Relaxed structures from a DFT study of C in place of N at the 180° domain wall on (10-10) in wurtzite AlN

They can include metastable forms and reference structures, such as a clean host or a free molecule. Learned potentials proposed many of the starting structures, and made any amorphous part.

The defect with the wall at one place (Al216CN215, charge -1), relaxed in r2SCAN+rVV10:
432
Lattice="14.9181 0 0 0 12.4148 0 -0.0006 1.5534 24.2525" pbc="T T T"
N 2.713 2.243 0.942
Al 4.633 2.243 0.946
N 7.685 2.243 0.94
Al 9.605 2.243 0.944
N 12.657 2.243 0.941
Al 14.577 2.243 0.947
N 2.713 5.347 0.942
Al 4.633 5.346 0.946
N 7.686 5.346 0.94
Al 9.606 5.346 0.944
N 12.657 5.346 0.941
Al 14.577 5.347 0.946
N 2.713 8.449 0.942
Al 4.633 8.45 0.946
N 7.685 8.45 0.94
Al 9.606 8.45 0.944
N 12.657 8.45 0.941
Al 14.577 8.449 0.947
N 2.713 11.554 0.942
Al 4.633 11.554 0.946
N 7.685 11.554 0.94
Al 9.605 11.554 0.944
N 12.657 11.554 0.941
Al 14.577 11.554 0.947
N 0.242 0.691 1.815
Al 2.13 0.691 1.802
N 5.216 0.691 1.814
Al 7.104 0.691 1.801
N 10.187 0.691 1.814
Al 12.075 0.691 1.802
N 0.242 3.795 1.815
Al 2.13 3.795 1.802
N 5.216 3.795 1.815
Al 7.104 3.795 1.801
N 10.187 3.794 1.814
Al 12.075 3.794 1.802
N 0.242 6.898 1.815
Al 2.13 6.898 1.802
N 5.216 6.898 1.815
Al 7.104 6.898 1.801
N 10.187 6.898 1.814
Al 12.075 6.898 1.802
N 0.242 10.002 1.815
Al 2.13 10.002 1.802
N 5.216 10.002 1.814
Al 7.104 10.002 1.801
N 10.187 10.002 1.814
Al 12.075 10.002 1.802
N 2.722 0.691 3.602
Al 4.618 0.691 3.609
N 7.694 0.691 3.601
Al 9.591 0.691 3.609
N 12.666 0.691 3.602
Al 14.563 0.691 3.61
N 2.722 3.794 3.602
Al 4.618 3.795 3.609
N 7.694 3.795 3.601
Al 9.591 3.794 3.61
N 12.666 3.795 3.602
Al 14.563 3.794 3.61
N 2.722 6.898 3.601
Al 4.618 6.898 3.609
N 7.694 6.898 3.601
Al 9.591 6.898 3.609
N 12.666 6.898 3.602
Al 14.563 6.898 3.61
N 2.722 10.002 3.601
Al 4.618 10.002 3.609
N 7.694 10.002 3.601
Al 9.591 10.002 3.609
N 12.666 10.002 3.602
Al 14.563 10.002 3.609
N 0.235 2.243 4.497
Al 2.131 2.243 4.491
N 5.208 2.243 4.497
Al 7.105 2.243 4.491
N 10.18 2.243 4.498
Al 12.077 2.243 4.492
N 0.235 5.346 4.497
Al 2.131 5.346 4.49
N 5.208 5.346 4.497
Al 7.105 5.346 4.491
N 10.18 5.346 4.498
Al 12.077 5.346 4.492
N 0.235 8.45 4.495
Al 2.131 8.45 4.489
N 5.209 8.45 4.496
Al 7.105 8.45 4.49
N 10.18 8.45 4.497
Al 12.076 8.45 4.491
N 0.235 11.554 4.497
Al 2.131 11.554 4.49
N 5.208 11.554 4.497
Al 7.105 11.554 4.49
N 10.18 11.554 4.498
Al 12.077 11.554 4.492
N 2.729 2.243 6.284
Al 4.616 2.243 6.298
N 7.702 2.243 6.285
Al 9.59 2.243 6.3
N 12.674 2.243 6.286
Al 14.562 2.243 6.299
N 2.729 5.346 6.283
Al 4.617 5.346 6.298
N 7.702 5.346 6.285
Al 9.59 5.346 6.3
N 12.674 5.346 6.286
Al 14.562 5.346 6.298
N 2.731 8.45 6.281
Al 4.618 8.45 6.297
N 7.702 8.45 6.284
Al 9.59 8.45 6.299
N 12.673 8.45 6.285
Al 14.561 8.45 6.295
N 2.729 11.555 6.283
Al 4.617 11.554 6.297
N 7.702 11.554 6.285
Al 9.59 11.555 6.299
N 12.674 11.554 6.286
Al 14.562 11.555 6.298
N 0.226 0.691 7.158
Al 2.145 0.691 7.154
N 5.199 0.691 7.157
Al 7.119 0.691 7.155
N 10.172 0.691 7.16
Al 12.092 0.691 7.158
N 0.226 3.795 7.158
Al 2.145 3.795 7.155
N 5.199 3.795 7.157
Al 7.119 3.795 7.155
N 10.172 3.795 7.16
Al 12.092 3.794 7.158
N 0.228 6.9 7.152
Al 2.147 6.899 7.15
N 5.2 6.899 7.157
Al 7.12 6.898 7.154
N 10.171 6.899 7.159
Al 12.091 6.899 7.156
N 0.228 10.001 7.152
Al 2.147 10.002 7.15
N 5.2 10.002 7.157
Al 7.12 10.002 7.154
N 10.171 10.002 7.159
Al 12.091 10.002 7.156
Al 0.323 0.692 9.042
N 2.245 0.691 9.028
Al 5.296 0.692 9.039
N 7.216 0.692 9.031
Al 10.271 0.692 9.043
N 12.19 0.692 9.033
Al 0.323 3.794 9.042
N 2.245 3.796 9.028
Al 5.296 3.795 9.039
N 7.216 3.795 9.031
Al 10.271 3.794 9.043
N 12.19 3.794 9.033
Al 0.325 6.901 9.033
N 2.246 6.901 9.024
Al 5.298 6.899 9.038
N 7.218 6.899 9.03
Al 10.27 6.898 9.042
N 12.188 6.899 9.031
Al 0.325 10 9.033
N 2.246 10.001 9.024
Al 5.298 10.002 9.038
N 7.218 10.002 9.03
Al 10.27 10.003 9.042
N 12.188 10.002 9.031
Al 2.821 2.243 9.899
N 4.711 2.243 9.9
Al 7.798 2.243 9.899
N 9.685 2.243 9.906
Al 12.773 2.243 9.906
N 14.66 2.243 9.904
Al 2.826 5.349 9.892
N 4.715 5.348 9.901
Al 7.798 5.347 9.898
N 9.685 5.347 9.905
Al 12.771 5.347 9.9
N 14.659 5.353 9.893
Al 2.826 8.451 9.894
N 4.715 8.451 9.903
Al 7.799 8.451 9.898
N 9.686 8.45 9.906
Al 12.77 8.451 9.898
N 14.659 8.451 9.898
N 14.659 11.548 9.893
Al 2.826 11.552 9.892
N 4.715 11.553 9.9
Al 7.798 11.555 9.898
N 9.685 11.554 9.905
Al 12.771 11.554 9.9
Al 0.333 2.243 11.717
N 2.235 2.243 11.692
Al 5.307 2.243 11.699
N 7.201 2.243 11.691
Al 10.282 2.243 11.709
N 12.177 2.243 11.698
Al 5.31 5.348 11.7
N 7.204 5.35 11.692
Al 10.283 5.344 11.706
N 12.175 5.348 11.692
Al 0.34 5.354 11.692
N 2.238 5.354 11.682
Al 0.339 8.451 11.696
N 2.236 8.451 11.687
Al 5.311 8.451 11.701
N 7.206 8.451 11.692
Al 10.284 8.451 11.705
N 12.178 8.451 11.693
Al 0.34 11.548 11.691
N 2.238 11.547 11.682
Al 5.309 11.553 11.7
N 7.204 11.552 11.692
Al 10.283 11.557 11.706
N 12.175 11.553 11.692
Al 2.822 3.801 12.585
N 4.723 3.797 12.581
Al 7.781 3.795 12.592
N 9.676 3.795 12.588
Al 12.771 3.796 12.602
N 14.666 3.819 12.561
Al 2.82 6.9 12.588
N 4.72 6.9 12.589
Al 7.792 6.899 12.591
N 9.689 6.899 12.591
Al 12.765 6.897 12.592
N 14.665 6.905 12.583
Al 2.82 10.002 12.588
N 4.72 10.001 12.589
Al 7.792 10.003 12.591
N 9.689 10.002 12.591
Al 12.765 10.004 12.592
N 14.665 9.996 12.583
Al 2.822 13.101 12.585
N 4.723 13.105 12.581
Al 7.781 13.107 12.592
N 9.676 13.106 12.588
Al 12.771 13.106 12.602
N 14.666 13.083 12.561
Al 0.342 3.8 14.381
N 2.263 3.826 14.364
Al 5.282 3.791 14.387
N 7.187 3.796 14.383
Al 10.268 3.795 14.386
N 12.143 3.808 14.376
Al 0.336 6.906 14.381
N 2.237 6.907 14.378
Al 5.306 6.9 14.385
N 7.202 6.901 14.381
Al 10.279 6.896 14.387
N 12.174 6.9 14.382
Al 0.336 9.996 14.381
N 2.237 9.995 14.378
Al 5.306 10.002 14.385
N 7.202 10 14.381
Al 10.279 10.006 14.387
N 12.174 10.001 14.382
Al 0.342 13.102 14.382
N 2.263 13.075 14.364
Al 5.282 13.111 14.387
N 7.187 13.106 14.383
Al 10.268 13.107 14.386
N 12.143 13.094 14.376
Al 2.748 2.244 15.28
N 4.688 2.243 15.28
Al 7.775 2.244 15.279
N 9.668 2.244 15.28
Al 12.789 2.244 15.279
C 14.694 2.244 15.281
Al 7.782 5.346 15.279
N 9.676 5.35 15.282
Al 12.772 5.338 15.273
Al 2.822 5.353 15.277
N 4.722 5.355 15.284
N 14.665 5.38 15.273
Al 2.821 8.451 15.278
N 4.72 8.451 15.281
Al 7.793 8.451 15.279
N 9.689 8.451 15.28
Al 12.767 8.451 15.276
N 14.664 8.451 15.277
Al 2.822 11.549 15.277
N 4.722 11.547 15.284
N 14.665 11.521 15.273
Al 7.782 11.556 15.279
N 9.676 11.552 15.282
Al 12.772 11.564 15.273
Al 0.342 2.244 17.079
N 2.263 2.244 17.11
Al 5.281 2.244 17.068
N 7.187 2.244 17.073
Al 10.268 2.244 17.072
N 12.143 2.244 17.087
Al 0.329 5.334 17.064
N 2.233 5.347 17.073
Al 5.303 5.35 17.074
Al 10.278 5.343 17.069
N 12.176 5.345 17.071
N 7.199 5.35 17.074
Al 0.331 8.451 17.068
N 2.232 8.451 17.072
Al 5.304 8.451 17.073
N 7.203 8.451 17.073
Al 10.282 8.451 17.07
N 12.179 8.451 17.072
Al 0.329 11.568 17.064
N 2.233 11.555 17.073
Al 5.303 11.552 17.074
N 7.199 11.552 17.074
Al 10.278 11.559 17.069
N 12.176 11.557 17.071
Al 2.823 3.797 17.975
N 4.722 3.803 17.976
Al 7.782 3.795 17.965
N 9.677 3.799 17.97
Al 12.773 3.786 17.961
N 14.666 3.808 18.005
Al 2.816 6.898 17.965
N 4.716 6.902 17.972
Al 7.794 6.899 17.965
N 9.691 6.899 17.968
Al 12.77 6.895 17.961
N 14.667 6.899 17.969
Al 2.816 10.005 17.965
N 4.716 10 17.972
Al 7.794 10.003 17.965
N 9.691 10.003 17.968
Al 12.77 10.007 17.961
N 14.667 10.003 17.969
Al 2.823 13.105 17.974
N 4.722 13.099 17.976
Al 7.782 13.107 17.965
N 9.677 13.104 17.97
Al 12.773 13.116 17.961
N 14.666 13.094 18.005
Al 0.335 3.799 19.773
N 2.237 3.8 19.775
Al 5.305 3.797 19.763
N 7.203 3.796 19.765
Al 10.278 3.795 19.756
N 12.175 3.797 19.764
Al 0.332 6.897 19.759
N 2.233 6.9 19.764
Al 5.305 6.9 19.761
N 7.205 6.9 19.761
Al 10.281 6.899 19.758
N 12.179 6.899 19.76
Al 0.332 10.005 19.759
N 2.233 10.003 19.764
Al 5.305 10.002 19.761
N 7.205 10.002 19.761
Al 10.281 10.004 19.758
N 12.179 10.003 19.76
Al 0.335 13.103 19.773
N 2.237 13.103 19.775
Al 5.305 13.106 19.763
N 7.203 13.106 19.765
Al 10.278 13.107 19.756
N 12.175 13.106 19.764
Al 7.796 2.244 20.649
Al 12.77 2.244 20.647
Al 7.797 5.348 20.648
Al 12.771 5.346 20.648
Al 2.823 8.451 20.649
Al 7.798 8.451 20.648
Al 12.772 8.451 20.646
Al 7.797 11.555 20.648
Al 12.771 11.556 20.648
Al 2.824 2.244 20.653
N 4.721 2.244 20.661
N 9.69 2.244 20.658
N 14.666 2.244 20.67
Al 2.825 5.35 20.654
N 9.692 5.348 20.658
N 4.721 5.35 20.662
N 14.666 5.353 20.67
N 4.72 8.451 20.66
N 9.694 8.451 20.657
N 14.667 8.451 20.659
N 14.666 11.549 20.671
Al 2.825 11.553 20.654
N 4.721 11.552 20.662
N 9.692 11.554 20.658
N 7.2 2.244 22.448
N 12.172 2.244 22.448
N 7.2 5.348 22.447
N 12.172 5.348 22.448
N 2.228 8.451 22.448
N 7.2 8.451 22.446
N 12.173 8.451 22.445
N 7.2 11.555 22.447
N 12.172 11.555 22.448
Al 0.339 2.244 22.46
N 2.228 2.244 22.452
Al 5.312 2.244 22.455
Al 10.285 2.244 22.452
N 2.228 5.35 22.452
Al 5.312 5.348 22.456
Al 10.285 5.347 22.452
Al 0.339 5.35 22.46
Al 0.339 8.451 22.454
Al 5.312 8.451 22.455
Al 10.285 8.451 22.452
Al 0.339 11.553 22.46
N 2.228 11.553 22.452
Al 5.312 11.554 22.456
Al 10.285 11.555 22.452
Al 2.811 3.796 23.314
N 4.732 3.796 23.322
Al 7.784 3.796 23.312
N 9.703 3.796 23.32
Al 12.756 3.796 23.312
N 14.677 3.797 23.325
Al 2.811 6.901 23.314
N 4.732 6.9 23.323
Al 7.784 6.9 23.311
N 9.704 6.9 23.32
Al 12.757 6.9 23.312
N 14.676 6.902 23.325
Al 2.811 10.002 23.314
N 4.732 10.002 23.323
Al 7.784 10.003 23.311
N 9.704 10.003 23.32
Al 12.757 10.003 23.312
N 14.676 10.001 23.325
Al 2.811 13.107 23.314
N 4.732 13.106 23.322
Al 7.784 13.107 23.312
N 9.703 13.107 23.32
Al 12.756 13.107 23.312
N 14.677 13.106 23.325

The defect with the wall at one place (Al216CN215, charge -1), relaxed in r2SCAN+rVV10:
432
Lattice="14.9181 0 0 0 12.4148 0 -0.0006 1.5534 24.2525" pbc="T T T"
N 2.721 2.243 0.939
N 7.692 2.243 0.938
Al 9.612 2.243 0.946
N 12.664 2.245 0.932
Al 14.585 2.245 0.941
N 2.722 5.346 0.939
N 7.692 5.346 0.938
Al 9.612 5.346 0.946
N 12.664 5.344 0.932
Al 14.585 5.345 0.941
N 12.665 8.449 0.937
N 2.72 8.451 0.941
N 7.693 8.45 0.939
Al 9.614 8.45 0.947
N 2.72 11.553 0.941
N 7.693 11.554 0.939
Al 9.614 11.553 0.947
N 12.665 11.555 0.937
Al 4.64 2.242 0.95
Al 4.64 5.347 0.95
Al 4.639 8.451 0.952
Al 14.587 8.45 0.95
Al 4.639 11.553 0.952
Al 14.587 11.553 0.95
N 0.251 0.697 1.801
Al 2.139 0.691 1.809
N 5.225 0.691 1.814
Al 7.112 0.691 1.807
N 10.195 0.692 1.809
Al 12.084 0.693 1.801
N 0.251 3.794 1.806
Al 2.139 3.795 1.807
N 5.224 3.794 1.815
Al 7.111 3.795 1.806
N 10.195 3.795 1.812
Al 12.084 3.795 1.802
N 0.251 6.892 1.801
Al 2.139 6.898 1.809
N 5.225 6.898 1.814
Al 7.112 6.899 1.807
N 10.195 6.897 1.809
Al 12.084 6.896 1.801
N 0.25 10.002 1.813
Al 2.137 10.002 1.814
N 5.224 10.002 1.815
Al 7.112 10.002 1.808
N 10.199 10.002 1.809
Al 12.089 10.002 1.808
N 2.735 0.692 3.601
Al 4.627 0.688 3.614
N 7.706 0.694 3.6
Al 9.6 0.692 3.608
N 12.672 0.699 3.591
Al 14.57 0.698 3.6
N 2.732 3.795 3.601
Al 4.626 3.795 3.613
N 7.704 3.795 3.601
Al 9.599 3.795 3.61
N 12.674 3.795 3.596
Al 14.571 3.795 3.605
N 2.735 6.897 3.6
Al 4.627 6.901 3.615
N 7.706 6.896 3.6
Al 9.6 6.898 3.609
N 12.672 6.891 3.591
Al 14.57 6.892 3.6
N 2.733 10.002 3.606
Al 4.628 10.002 3.617
N 7.709 10.002 3.599
Al 9.602 10.002 3.607
N 12.675 10.002 3.601
Al 14.577 10.002 3.626
N 0.244 2.249 4.491
Al 2.144 2.241 4.5
N 5.221 2.243 4.5
Al 7.118 2.243 4.499
N 10.19 2.244 4.497
Al 12.09 2.244 4.497
N 0.244 5.341 4.491
Al 2.144 5.348 4.5
N 5.221 5.346 4.499
Al 7.118 5.347 4.499
N 10.189 5.345 4.498
Al 12.09 5.346 4.497
N 0.244 8.427 4.47
Al 2.138 8.45 4.511
N 10.187 8.449 4.489
Al 12.088 8.445 4.493
N 5.233 8.45 4.497
Al 7.128 8.451 4.501
N 0.244 11.578 4.47
Al 2.138 11.555 4.511
N 5.233 11.554 4.497
Al 7.129 11.553 4.501
N 10.187 11.556 4.489
Al 12.088 11.559 4.493
N 2.736 2.244 6.291
Al 4.63 2.24 6.295
N 7.707 2.245 6.29
Al 9.603 2.244 6.293
Al 14.573 2.25 6.289
N 12.673 2.251 6.287
N 2.736 5.345 6.291
Al 4.63 5.35 6.295
N 7.707 5.344 6.29
Al 9.603 5.346 6.293
N 12.673 5.339 6.287
Al 14.573 5.34 6.289
N 2.766 8.438 6.285
N 7.722 8.45 6.291
N 12.646 8.42 6.273
Al 14.568 8.446 6.29
Al 4.642 8.451 6.294
Al 9.628 8.455 6.296
Al 9.628 11.549 6.296
N 2.767 11.566 6.285
Al 4.642 11.554 6.294
N 7.722 11.555 6.291
N 12.646 11.585 6.272
Al 14.568 11.559 6.29
N 0.244 0.724 7.181
Al 2.138 0.682 7.181
N 5.234 0.694 7.19
Al 7.128 0.69 7.188
N 10.187 0.699 7.192
Al 12.087 0.697 7.185
N 0.246 3.795 7.185
Al 2.142 3.795 7.185
N 5.221 3.795 7.189
Al 7.117 3.795 7.187
N 10.19 3.795 7.19
Al 12.089 3.795 7.187
N 0.244 6.866 7.181
Al 2.138 6.908 7.181
N 5.234 6.896 7.19
Al 7.128 6.9 7.188
N 10.187 6.891 7.192
Al 12.087 6.893 7.185
C 0.215 10.003 7.189
Al 2.121 10.002 7.188
N 5.242 10.002 7.189
Al 7.135 10.002 7.188
N 10.221 10.002 7.189
Al 12.162 10.002 7.188
N 2.734 0.689 8.979
Al 4.631 0.687 8.978
N 7.71 0.694 8.983
Al 9.606 0.694 8.983
N 12.676 0.691 8.982
Al 14.581 0.678 8.973
N 2.73 3.795 8.981
Al 4.627 3.795 8.979
N 7.706 3.795 8.982
Al 9.605 3.795 8.982
N 12.677 3.795 8.98
Al 14.578 3.795 8.977
N 2.733 6.901 8.98
Al 4.631 6.903 8.978
N 7.71 6.896 8.983
Al 9.606 6.896 8.983
N 12.676 6.899 8.982
Al 14.581 6.912 8.973
N 2.766 10.002 8.996
Al 4.642 10.002 8.98
N 7.723 10.002 8.982
Al 9.628 10.002 8.976
N 12.647 10.002 9.019
Al 14.568 10.002 8.988
N 0.243 2.243 9.878
Al 2.139 2.239 9.87
N 5.218 2.243 9.877
Al 7.115 2.243 9.873
N 10.193 2.246 9.881
Al 12.094 2.242 9.874
N 0.243 5.347 9.878
N 5.218 5.346 9.877
Al 7.115 5.347 9.873
N 10.193 5.344 9.881
Al 12.094 5.348 9.874
Al 2.139 5.351 9.87
N 0.243 8.438 9.914
N 5.233 8.448 9.879
N 10.187 8.443 9.885
Al 12.087 8.449 9.883
Al 2.136 8.46 9.87
Al 7.127 8.451 9.874
Al 2.136 11.544 9.869
N 0.243 11.567 9.914
N 5.233 11.557 9.879
Al 7.127 11.553 9.874
N 10.187 11.562 9.885
Al 12.087 11.556 9.883
N 2.73 2.243 11.669
Al 4.628 2.242 11.667
N 7.704 2.244 11.67
Al 9.604 2.244 11.67
N 12.676 2.244 11.672
Al 14.577 2.241 11.668
N 2.73 5.347 11.669
Al 4.628 5.348 11.667
N 7.704 5.346 11.67
Al 9.604 5.346 11.67
N 12.676 5.347 11.672
Al 14.577 5.349 11.668
N 2.735 8.45 11.673
Al 9.604 8.45 11.672
N 12.673 8.447 11.684
Al 14.574 8.447 11.682
Al 4.631 8.451 11.665
N 7.706 8.45 11.674
N 2.734 11.555 11.673
Al 4.631 11.554 11.665
N 7.706 11.555 11.674
Al 9.604 11.555 11.672
N 12.673 11.558 11.684
Al 14.574 11.558 11.682
N 0.243 3.795 12.568
Al 2.137 3.795 12.555
N 5.216 3.795 12.565
Al 7.111 3.795 12.556
N 10.19 3.795 12.569
Al 12.086 3.795 12.558
N 0.244 6.893 12.579
Al 2.138 6.9 12.556
N 5.217 6.898 12.566
Al 7.112 6.899 12.557
N 10.188 6.896 12.571
Al 12.084 6.897 12.563
N 0.243 10.002 12.579
Al 2.139 10.003 12.556
N 5.219 10.002 12.566
Al 7.113 10.003 12.558
N 10.189 10.002 12.57
Al 12.085 10.003 12.561
N 0.244 13.112 12.579
Al 2.138 13.105 12.556
N 5.217 13.107 12.566
Al 7.112 13.106 12.557
N 10.188 13.109 12.571
Al 12.084 13.108 12.563
N 2.736 3.795 14.354
Al 4.624 3.795 14.361
N 7.709 3.795 14.354
Al 9.597 3.795 14.363
N 12.682 3.795 14.357
Al 14.571 3.795 14.363
N 2.737 6.898 14.356
Al 4.624 6.899 14.361
N 7.709 6.898 14.356
Al 9.597 6.898 14.364
N 12.681 6.897 14.361
Al 14.57 6.897 14.368
N 2.737 10.003 14.357
Al 4.624 10.003 14.361
N 7.71 10.003 14.356
Al 9.598 10.003 14.364
N 12.681 10.003 14.361
Al 14.57 10.003 14.368
N 2.737 13.107 14.356
Al 4.624 13.106 14.361
N 7.709 13.107 14.355
Al 9.597 13.107 14.364
N 12.681 13.108 14.361
Al 14.57 13.109 14.368
N 0.233 2.246 15.233
Al 2.153 2.244 15.22
N 5.205 2.244 15.229
Al 7.125 2.244 15.22
N 10.178 2.244 15.231
Al 12.098 2.245 15.223
N 0.233 5.345 15.233
Al 2.152 5.347 15.22
N 5.205 5.347 15.229
Al 7.125 5.347 15.22
N 10.178 5.346 15.231
Al 12.098 5.346 15.223
N 0.233 8.45 15.234
Al 2.153 8.451 15.221
N 5.206 8.451 15.229
Al 7.125 8.451 15.22
N 10.178 8.45 15.231
Al 12.098 8.45 15.223
N 0.233 11.556 15.234
Al 2.153 11.555 15.221
N 5.206 11.555 15.229
Al 7.125 11.555 15.22
N 10.178 11.555 15.231
Al 12.098 11.555 15.223
Al 0.333 2.244 17.108
N 2.253 2.244 17.102
Al 5.304 2.244 17.105
N 7.224 2.244 17.101
Al 10.277 2.244 17.107
N 12.196 2.244 17.103
Al 0.333 5.346 17.108
N 2.253 5.347 17.102
Al 5.304 5.347 17.105
N 7.224 5.347 17.101
Al 10.277 5.347 17.107
N 12.197 5.347 17.103
Al 0.333 8.451 17.108
N 2.253 8.451 17.102
Al 5.304 8.451 17.105
N 7.224 8.451 17.101
Al 10.277 8.451 17.107
N 12.197 8.451 17.103
Al 0.333 11.555 17.108
N 2.253 11.555 17.102
Al 5.304 11.555 17.105
N 7.224 11.555 17.101
Al 10.277 11.555 17.107
N 12.196 11.555 17.103
Al 2.835 3.796 17.963
N 4.722 3.796 17.975
Al 7.806 3.796 17.962
N 9.693 3.795 17.976
Al 12.78 3.795 17.963
N 14.667 3.795 17.977
Al 2.835 6.899 17.963
N 4.722 6.899 17.975
Al 7.806 6.899 17.962
N 9.694 6.899 17.975
Al 12.78 6.899 17.963
N 14.668 6.899 17.976
Al 2.835 10.003 17.963
N 4.722 10.003 17.975
Al 7.806 10.003 17.962
N 9.694 10.003 17.976
Al 12.78 10.003 17.963
N 14.668 10.003 17.976
Al 2.834 13.107 17.963
N 4.722 13.107 17.975
Al 7.806 13.107 17.962
N 9.694 13.107 17.976
Al 12.78 13.107 17.963
N 14.668 13.107 17.976
Al 0.347 3.795 19.771
N 2.244 3.796 19.763
Al 5.319 3.795 19.77
N 7.215 3.796 19.762
Al 10.291 3.796 19.77
N 12.188 3.795 19.762
Al 0.347 6.9 19.77
N 2.243 6.9 19.763
Al 5.319 6.9 19.77
N 7.215 6.9 19.762
Al 10.291 6.899 19.77
N 12.188 6.9 19.762
Al 0.347 10.003 19.771
N 2.243 10.003 19.763
Al 5.319 10.003 19.771
N 7.215 10.003 19.762
Al 10.292 10.003 19.77
N 12.188 10.003 19.763
Al 0.347 13.107 19.771
N 2.243 13.107 19.763
Al 5.319 13.107 19.771
N 7.215 13.107 19.762
Al 10.292 13.107 19.77
N 12.188 13.107 19.763
Al 12.778 5.348 20.65
Al 2.833 2.244 20.653
N 4.729 2.244 20.659
Al 7.805 2.244 20.652
N 9.701 2.244 20.658
Al 12.778 2.244 20.651
N 14.675 2.244 20.658
Al 2.833 5.348 20.652
N 4.729 5.348 20.658
Al 7.805 5.348 20.651
N 9.701 5.348 20.657
N 14.675 5.348 20.656
Al 2.833 8.451 20.653
N 4.729 8.451 20.659
Al 7.805 8.451 20.652
N 9.701 8.451 20.658
Al 12.778 8.452 20.651
N 14.675 8.451 20.658
Al 2.833 11.555 20.653
N 4.729 11.555 20.659
Al 7.805 11.555 20.652
N 9.701 11.555 20.658
Al 12.778 11.555 20.652
N 14.675 11.555 20.659
N 2.236 2.244 22.447
N 7.207 2.244 22.446
N 12.18 2.243 22.444
N 2.236 5.348 22.446
N 7.208 5.348 22.445
N 12.179 5.348 22.442
N 2.236 8.451 22.447
N 7.207 8.452 22.446
N 12.18 8.452 22.444
N 2.236 11.555 22.447
N 7.207 11.555 22.446
N 12.181 11.555 22.445
Al 0.348 2.244 22.459
Al 5.32 2.244 22.461
Al 10.293 2.244 22.459
Al 0.348 5.348 22.456
Al 5.32 5.348 22.46
Al 10.292 5.348 22.458
Al 0.348 8.452 22.459
Al 5.32 8.452 22.46
Al 10.293 8.452 22.459
Al 0.348 11.555 22.46
Al 5.319 11.555 22.461
Al 10.293 11.555 22.459
Al 2.819 3.796 23.317
N 4.739 3.796 23.32
Al 7.79 3.796 23.315
N 9.71 3.796 23.318
Al 12.763 3.797 23.311
N 14.682 3.797 23.313
Al 2.819 6.9 23.317
N 4.739 6.899 23.32
Al 7.789 6.9 23.315
N 9.71 6.899 23.318
Al 12.763 6.899 23.311
N 14.682 6.898 23.313
Al 2.817 10.004 23.319
N 4.738 10.003 23.322
Al 7.79 10.004 23.317
N 9.71 10.003 23.318
Al 12.765 10.003 23.316
N 14.684 10.003 23.319
Al 2.817 13.107 23.319
N 4.738 13.107 23.322
Al 7.79 13.107 23.317
N 9.71 13.107 23.318
Al 12.765 13.107 23.316
N 14.684 13.107 23.319
